Relaxed structures from a DFT study of Co on S's site in free-standing monolayer 2H-WS2

They can include metastable forms and reference structures, such as a clean host or a free molecule. Learned potentials proposed many of the starting structures, and made any amorphous part.

A slab (CoS161W81, charge -1, net moment 2 μB), relaxed in r2SCAN+rVV10:
243
Lattice="28.5298 0 0 -14.2649 24.7075 0 0 0 19" pbc="T T F"
S 0 1.85 7.865
S 3.238 1.812 7.862
S 6.373 1.826 7.939
S 22.157 1.826 7.939
S 25.292 1.812 7.863
S -1.595 4.588 7.897
S 1.595 4.59 7.896
S 4.771 4.584 7.939
S 23.759 4.583 7.94
S -12.682 23.803 7.921
S -9.482 23.776 7.933
S 9.481 23.776 7.932
S 12.68 23.802 7.92
S 9.526 1.827 7.966
S 12.685 1.828 7.977
S 15.845 1.828 7.978
S 19.004 1.827 7.967
S 7.939 4.579 7.963
S 11.102 4.579 7.978
S 14.265 4.579 7.983
S 17.428 4.579 7.979
S 20.592 4.579 7.964
S -3.174 7.322 7.96
S 0 7.313 7.96
S 3.175 7.323 7.959
S 6.346 7.328 7.973
S 9.515 7.328 7.984
S 12.682 7.328 7.99
S 15.848 7.328 7.99
S 19.015 7.328 7.984
S 22.185 7.328 7.973
S -4.756 10.066 7.988
S -1.585 10.062 7.983
S 1.585 10.062 7.982
S 4.756 10.067 7.987
S 7.927 10.073 7.992
S 11.097 10.075 7.997
S 14.265 10.076 7.999
S 17.433 10.075 7.997
S 20.603 10.072 7.992
S -6.341 12.812 7.998
S -3.17 12.807 7.995
S 0 12.805 7.994
S 3.17 12.807 7.995
S 6.341 12.812 7.998
S 9.512 12.818 8.001
S 12.681 12.822 8.003
S 15.849 12.822 8.003
S 19.018 12.818 8.001
S -1.585 15.549 7.996
S 1.585 15.549 7.996
S -7.927 15.559 8
S -4.755 15.552 7.997
S 4.755 15.552 7.997
S 7.927 15.559 7.999
S 11.098 15.566 8.002
S 14.265 15.569 8.003
S 17.432 15.566 8.002
S -9.513 18.306 7.992
S -6.338 18.296 7.991
S -3.168 18.293 7.991
S 0 18.292 7.992
S 3.167 18.293 7.991
S 6.338 18.296 7.99
S 9.513 18.306 7.992
S 12.683 18.315 7.995
S 15.847 18.315 7.995
S -7.917 21.038 7.972
S -4.747 21.037 7.979
S -1.582 21.037 7.984
S 1.582 21.037 7.984
S 4.746 21.036 7.979
S 7.916 21.037 7.972
S -11.101 21.055 7.972
S 11.1 21.054 7.972
S 14.265 21.065 7.977
S -6.32 23.782 7.959
S -3.16 23.784 7.975
S 0 23.785 7.98
S 3.16 23.784 7.975
S 6.319 23.781 7.959
W 1.652 2.699 9.394
W 26.878 2.697 9.396
W 3.194 0.018 9.468
W 6.354 -0.002 9.506
W 25.335 0.017 9.468
W -0.002 0.087 9.468
W 4.771 2.735 9.481
W 7.935 2.742 9.52
W 11.1 2.744 9.537
W 14.265 2.744 9.542
W 17.43 2.744 9.537
W 20.595 2.742 9.52
W 23.759 2.734 9.482
W 0.001 5.448 9.481
W 3.169 5.474 9.494
W 6.345 5.487 9.519
W 9.513 5.491 9.538
W 12.681 5.492 9.546
W 15.849 5.492 9.546
W 19.017 5.49 9.538
W 22.185 5.487 9.52
W 25.361 5.473 9.495
W -4.752 8.226 9.538
W -1.584 8.218 9.529
W 1.585 8.218 9.529
W 4.752 8.226 9.537
W 7.925 8.236 9.545
W 20.605 8.235 9.546
W 0 10.968 9.549
W -11.097 19.237 9.55
W -7.923 19.22 9.548
W 4.752 19.213 9.55
W 7.922 19.22 9.548
W 11.096 19.236 9.55
W -12.682 22 9.523
W -9.504 21.969 9.522
W -6.334 21.96 9.533
W -3.166 21.958 9.542
W 0 21.957 9.546
W 3.166 21.958 9.542
W 6.333 21.96 9.533
W 9.504 21.969 9.522
W 12.682 22 9.522
W -4.747 24.704 9.53
W -1.583 24.704 9.54
W 1.582 24.704 9.54
W 4.747 24.704 9.53
W 7.911 24.705 9.506
W 11.096 8.239 9.553
W 14.265 8.24 9.555
W 17.434 8.239 9.553
W -6.338 10.978 9.556
W -3.168 10.971 9.552
W 3.168 10.972 9.551
W 6.338 10.978 9.555
W 9.51 10.985 9.559
W 12.68 10.988 9.562
W 15.85 10.988 9.562
W 19.02 10.985 9.56
W -7.925 13.729 9.562
W -4.754 13.722 9.56
W -1.584 13.718 9.558
W 1.584 13.718 9.558
W 4.754 13.722 9.56
W 7.925 13.729 9.562
W 11.095 13.735 9.565
W 14.265 13.738 9.566
W 17.435 13.735 9.565
W -9.511 16.481 9.561
W -6.339 16.471 9.559
W -3.169 16.466 9.558
W 0 16.465 9.558
W 3.169 16.466 9.558
W 6.339 16.471 9.558
W 9.511 16.481 9.56
W 12.681 16.488 9.563
W 15.849 16.488 9.563
W -4.752 19.214 9.55
W -1.584 19.211 9.552
W 1.584 19.211 9.552
W 14.265 19.243 9.552
S 3.151 1.823 11.034
S 25.378 1.821 11.035
S -1.57 4.475 11.023
S 1.571 4.476 11.023
S -12.691 23.894 11.046
S 12.69 23.893 11.047
S 6.336 1.827 11.067
S 9.509 1.827 11.092
S 12.68 1.828 11.103
S 15.85 1.828 11.103
S 19.02 1.827 11.092
S 22.194 1.827 11.067
Co 0.001 1.91 11.138
S 4.749 4.556 11.058
S 7.921 4.568 11.088
S 11.093 4.572 11.103
S 14.265 4.574 11.107
S 17.437 4.572 11.103
S 20.609 4.568 11.088
S 23.781 4.555 11.059
S -3.161 7.283 11.085
S 0 7.265 11.069
S 3.161 7.283 11.084
S 6.335 7.306 11.096
S 9.507 7.316 11.107
S 12.679 7.32 11.114
S 15.851 7.32 11.114
S 19.023 7.315 11.108
S 22.195 7.306 11.097
S -4.75 10.049 11.11
S -1.582 10.039 11.106
S 1.582 10.039 11.105
S 4.751 10.049 11.11
S 7.922 10.06 11.116
S 11.094 10.066 11.12
S 14.265 10.068 11.122
S 17.436 10.066 11.12
S 20.608 10.06 11.116
S -6.338 12.806 11.121
S -3.168 12.799 11.119
S 0 12.796 11.117
S 3.168 12.799 11.119
S 6.338 12.806 11.121
S 9.509 12.814 11.124
S 12.68 12.819 11.127
S 15.85 12.819 11.127
S 19.021 12.814 11.125
S -1.584 15.549 11.121
S 1.584 15.549 11.12
S -7.925 15.562 11.123
S -4.754 15.554 11.121
S 4.754 15.554 11.121
S 7.925 15.562 11.122
S 11.095 15.57 11.125
S 14.265 15.573 11.126
S 17.434 15.57 11.125
S -9.512 18.321 11.115
S -6.34 18.307 11.115
S -3.17 18.3 11.116
S 0 18.298 11.117
S 3.169 18.3 11.116
S 6.34 18.307 11.114
S 9.512 18.32 11.114
S 12.681 18.33 11.117
S 15.849 18.33 11.117
S -4.755 21.05 11.105
S -1.585 21.046 11.11
S 1.585 21.046 11.11
S 4.755 21.05 11.104
S -11.101 21.088 11.093
S -7.926 21.061 11.097
S 7.925 21.06 11.097
S 11.1 21.087 11.093
S 14.265 21.098 11.095
S -9.512 23.811 11.061
S -6.341 23.797 11.086
S -3.17 23.792 11.101
S 0 23.79 11.105
S 3.17 23.791 11.1
S 6.341 23.796 11.086
S 9.512 23.81 11.061

A slab (CoS71W36, charge -2, net moment 3 μB), relaxed in rev-vdW-DF2:
108
Lattice="19.0394 0 0 -9.5197 16.4886 0 0 0 19" pbc="T T F"
S 0 1.837 7.887
S 3.211 1.817 7.885
S 6.358 1.83 7.944
S 12.682 1.83 7.944
S 15.829 1.817 7.885
S -1.589 4.609 7.899
S 1.59 4.609 7.899
S 4.765 4.585 7.947
S 14.275 4.585 7.947
S 0 7.339 7.945
S -7.912 15.561 7.904
S -4.74 15.56 7.931
S 4.74 15.561 7.931
S 7.913 15.561 7.904
S 9.52 1.831 7.956
S 7.936 4.582 7.962
S 11.104 4.582 7.962
S -3.175 7.336 7.952
S 3.175 7.336 7.952
S 6.348 7.333 7.966
S 9.52 7.333 7.97
S 12.692 7.333 7.966
S -4.76 10.078 7.965
S -1.586 10.078 7.959
S 1.587 10.078 7.959
S 4.761 10.078 7.965
S 7.933 10.08 7.969
S 11.107 10.08 7.969
S -6.343 12.821 7.954
S -3.167 12.817 7.956
S 0 12.82 7.958
S 3.167 12.817 7.956
S 6.344 12.821 7.953
S 9.52 12.827 7.955
S -1.579 15.566 7.951
S 1.58 15.566 7.951
W 1.623 2.747 9.437
W 17.416 2.747 9.437
W 0.001 0.007 9.454
W 3.185 0.002 9.486
W 15.855 0.002 9.486
W 4.758 2.736 9.504
W 7.934 2.745 9.53
W 11.106 2.745 9.53
W 14.282 2.736 9.504
W -3.162 5.495 9.51
W 0 5.486 9.495
W 3.162 5.495 9.51
W 6.343 5.494 9.53
W 9.52 5.496 9.539
W 12.697 5.494 9.53
W -4.756 8.246 9.538
W -1.584 8.245 9.528
W 1.585 8.245 9.528
W 4.757 8.246 9.538
W 7.932 8.248 9.543
W 11.108 8.248 9.543
W -6.343 10.998 9.539
W -3.17 10.991 9.536
W 0 10.991 9.535
W 3.171 10.991 9.536
W 6.344 10.998 9.539
W 9.52 11.003 9.537
W -4.753 13.742 9.522
W -1.585 13.739 9.53
W 1.585 13.739 9.53
W 4.753 13.742 9.522
W -7.926 13.759 9.513
W 7.927 13.759 9.513
W -3.168 16.483 9.518
W 0 16.485 9.529
W 3.169 16.483 9.518
Co 0 1.841 11.096
S 3.13 1.824 11.066
S 6.334 1.826 11.093
S 9.52 1.828 11.105
S 12.706 1.826 11.093
S 15.91 1.825 11.066
S -1.562 4.523 11.066
S 1.562 4.523 11.066
S 4.743 4.567 11.083
S 7.927 4.576 11.107
S 11.113 4.576 11.107
S 14.297 4.567 11.083
S -3.162 7.314 11.102
S 0 7.305 11.089
S 3.163 7.314 11.102
S 6.341 7.323 11.11
S 9.52 7.329 11.115
S 12.699 7.323 11.111
S -4.757 10.078 11.113
S -1.584 10.071 11.109
S 1.585 10.071 11.109
S 4.758 10.078 11.112
S 7.934 10.087 11.113
S 11.106 10.087 11.113
S -6.348 12.845 11.101
S -3.174 12.828 11.106
S 0 12.824 11.107
S 3.174 12.828 11.105
S 6.349 12.845 11.101
S 9.52 12.856 11.091
S -7.949 15.638 11.065
S -4.767 15.581 11.083
S -1.589 15.573 11.102
S 1.589 15.573 11.102
S 4.767 15.581 11.083
S 7.95 15.638 11.065

A slab (CoS161W81, charge -2, net moment 3 μB), relaxed in r2SCAN+rVV10:
243
Lattice="28.5298 0 0 -14.2649 24.7075 0 0 0 19" pbc="T T F"
S 0 1.845 7.876
S 3.232 1.811 7.871
S 6.368 1.826 7.947
S 22.162 1.826 7.947
S 25.298 1.811 7.872
S -1.592 4.599 7.894
S 1.593 4.6 7.893
S 4.768 4.583 7.945
S 23.762 4.583 7.945
S -12.665 23.791 7.911
S -9.48 23.776 7.936
S 9.48 23.776 7.936
S 12.664 23.791 7.911
S 9.524 1.827 7.975
S 12.684 1.828 7.988
S 15.846 1.828 7.988
S 19.006 1.827 7.975
S 7.936 4.578 7.971
S 11.101 4.578 7.987
S 14.265 4.578 7.993
S 17.429 4.578 7.987
S 20.594 4.578 7.971
S -3.174 7.328 7.959
S 0 7.324 7.954
S 3.174 7.329 7.958
S 6.345 7.328 7.977
S 9.514 7.326 7.99
S 12.682 7.326 7.998
S 15.849 7.326 7.998
S 19.016 7.326 7.991
S 22.186 7.328 7.977
S -4.756 10.07 7.989
S -1.585 10.07 7.981
S 1.585 10.07 7.981
S 4.756 10.07 7.989
S 7.926 10.071 7.997
S 11.096 10.072 8.003
S 14.265 10.073 8.005
S 17.434 10.072 8.003
S 20.604 10.071 7.997
S -6.34 12.813 8.001
S -3.17 12.811 7.997
S 0 12.812 7.995
S 3.17 12.811 7.997
S 6.341 12.813 8.001
S 9.511 12.816 8.005
S 12.68 12.818 8.007
S 15.85 12.818 8.007
S 19.019 12.816 8.005
S -7.925 15.557 8.002
S -4.754 15.554 8.001
S -1.584 15.553 8
S 1.585 15.553 8
S 4.754 15.554 8.001
S 7.925 15.557 8.002
S 11.096 15.562 8.003
S 14.265 15.564 8.004
S 17.434 15.562 8.003
S -9.509 18.303 7.992
S -6.335 18.296 7.994
S -3.166 18.295 7.997
S 0 18.295 7.998
S 3.166 18.295 7.996
S 6.336 18.296 7.994
S 9.509 18.303 7.992
S 12.68 18.309 7.992
S 15.85 18.309 7.992
S -11.094 21.048 7.968
S -7.912 21.036 7.974
S -4.745 21.038 7.985
S -1.581 21.039 7.992
S 1.582 21.039 7.992
S 4.745 21.038 7.985
S 7.912 21.036 7.974
S 11.094 21.048 7.968
S 14.265 21.057 7.97
S -6.319 23.782 7.966
S -3.16 23.785 7.983
S 0 23.787 7.989
S 3.16 23.785 7.983
S 6.32 23.782 7.966
W -0.001 0.045 9.449
W 1.648 2.721 9.401
W 26.883 2.72 9.402
W 3.19 0.012 9.47
W 25.34 0.012 9.47
W 4.764 2.734 9.488
W 7.932 2.742 9.527
W 11.098 2.744 9.546
W 17.432 2.744 9.546
W 20.598 2.742 9.527
W 23.766 2.733 9.488
W -3.163 5.482 9.494
W 0 5.461 9.479
W 3.163 5.482 9.494
W 6.341 5.487 9.523
W 9.511 5.49 9.545
W 19.019 5.49 9.545
W 22.189 5.487 9.524
W -4.751 8.23 9.538
W -1.584 8.227 9.526
W 1.584 8.227 9.526
W 4.751 8.23 9.538
W 7.924 8.235 9.55
W 20.607 8.235 9.55
W 0 10.975 9.548
W -11.095 19.231 9.547
W -7.921 19.219 9.549
W 7.921 19.219 9.549
W 11.095 19.231 9.547
W 14.265 19.237 9.545
W -12.676 21.993 9.513
W -9.501 21.965 9.521
W -6.333 21.96 9.537
W -3.166 21.958 9.549
W 3.166 21.958 9.549
W 6.333 21.96 9.537
W 9.502 21.965 9.521
W 12.677 21.993 9.513
W -7.913 24.703 9.511
W -4.748 24.704 9.538
W -1.583 24.704 9.549
W 1.583 24.704 9.549
W 4.748 24.703 9.538
W 7.913 24.703 9.511
W 14.265 2.744 9.551
W 12.68 5.491 9.555
W 15.85 5.491 9.555
W 11.095 8.238 9.559
W 14.265 8.239 9.562
W 17.436 8.238 9.559
W -6.337 10.979 9.558
W -3.167 10.976 9.552
W 3.167 10.976 9.551
W 6.337 10.979 9.558
W 9.509 10.984 9.563
W 12.68 10.986 9.567
W 15.85 10.986 9.567
W 19.022 10.984 9.564
W -7.924 13.728 9.565
W -4.753 13.724 9.562
W -1.584 13.722 9.56
W 1.584 13.722 9.56
W 4.753 13.724 9.562
W 7.924 13.728 9.565
W 11.094 13.733 9.567
W 14.265 13.735 9.568
W 17.436 13.733 9.567
W -9.509 16.479 9.561
W -6.337 16.472 9.561
W -3.168 16.468 9.562
W 0 16.467 9.562
W 3.169 16.468 9.562
W 6.338 16.471 9.561
W 9.51 16.479 9.561
W 12.68 16.484 9.562
W 15.85 16.484 9.562
W -4.752 19.214 9.554
W -1.583 19.212 9.558
W 1.584 19.212 9.558
W 4.752 19.214 9.554
W 0 21.958 9.554
S 3.139 1.823 11.036
S 25.391 1.823 11.037
S -1.565 4.489 11.027
S 1.565 4.489 11.027
S -12.696 23.881 11.04
S 12.696 23.881 11.04
S 6.33 1.826 11.072
S 9.506 1.827 11.099
S 12.679 1.828 11.111
S 15.851 1.828 11.111
S 19.024 1.827 11.099
S 22.2 1.826 11.072
Co 0.001 1.874 11.119
S 4.74 4.559 11.059
S 7.916 4.569 11.093
S 11.091 4.572 11.11
S 14.265 4.573 11.116
S 17.439 4.572 11.11
S 20.614 4.568 11.094
S 23.79 4.558 11.059
S -3.157 7.29 11.084
S 0 7.276 11.067
S 3.158 7.29 11.084
S 6.331 7.307 11.098
S 9.505 7.315 11.113
S 12.678 7.319 11.12
S 15.852 7.319 11.12
S 19.025 7.315 11.113
S 22.199 7.306 11.099
S -1.581 10.044 11.104
S 1.582 10.044 11.104
S -4.748 10.052 11.111
S 4.749 10.052 11.111
S 7.92 10.06 11.119
S 11.093 10.066 11.125
S 14.265 10.068 11.127
S 17.437 10.066 11.125
S 20.61 10.06 11.119
S -6.337 12.807 11.123
S -3.167 12.801 11.12
S 0 12.799 11.118
S 3.167 12.801 11.12
S 6.337 12.807 11.123
S 9.509 12.814 11.127
S 12.679 12.818 11.129
S 15.851 12.818 11.129
S 19.022 12.814 11.127
S -7.924 15.562 11.124
S -4.754 15.555 11.124
S -1.584 15.551 11.123
S 1.585 15.551 11.123
S 4.754 15.555 11.124
S 7.925 15.562 11.124
S 11.096 15.569 11.125
S 14.265 15.572 11.125
S 17.435 15.569 11.125
S -9.512 18.319 11.114
S -6.34 18.307 11.117
S -3.169 18.301 11.12
S 0 18.299 11.122
S 3.17 18.301 11.12
S 6.34 18.306 11.117
S 9.512 18.319 11.114
S 12.682 18.328 11.113
S 15.848 18.328 11.112
S -4.756 21.05 11.109
S -1.585 21.046 11.116
S 1.585 21.046 11.116
S 4.756 21.05 11.109
S -11.1 21.082 11.089
S -7.926 21.059 11.098
S 7.926 21.058 11.098
S 11.1 21.082 11.089
S 14.265 21.094 11.082
S -9.516 23.808 11.061
S -6.343 23.795 11.091
S -3.171 23.791 11.108
S 0 23.791 11.113
S 3.171 23.791 11.108
S 6.343 23.795 11.091
S 9.516 23.807 11.061
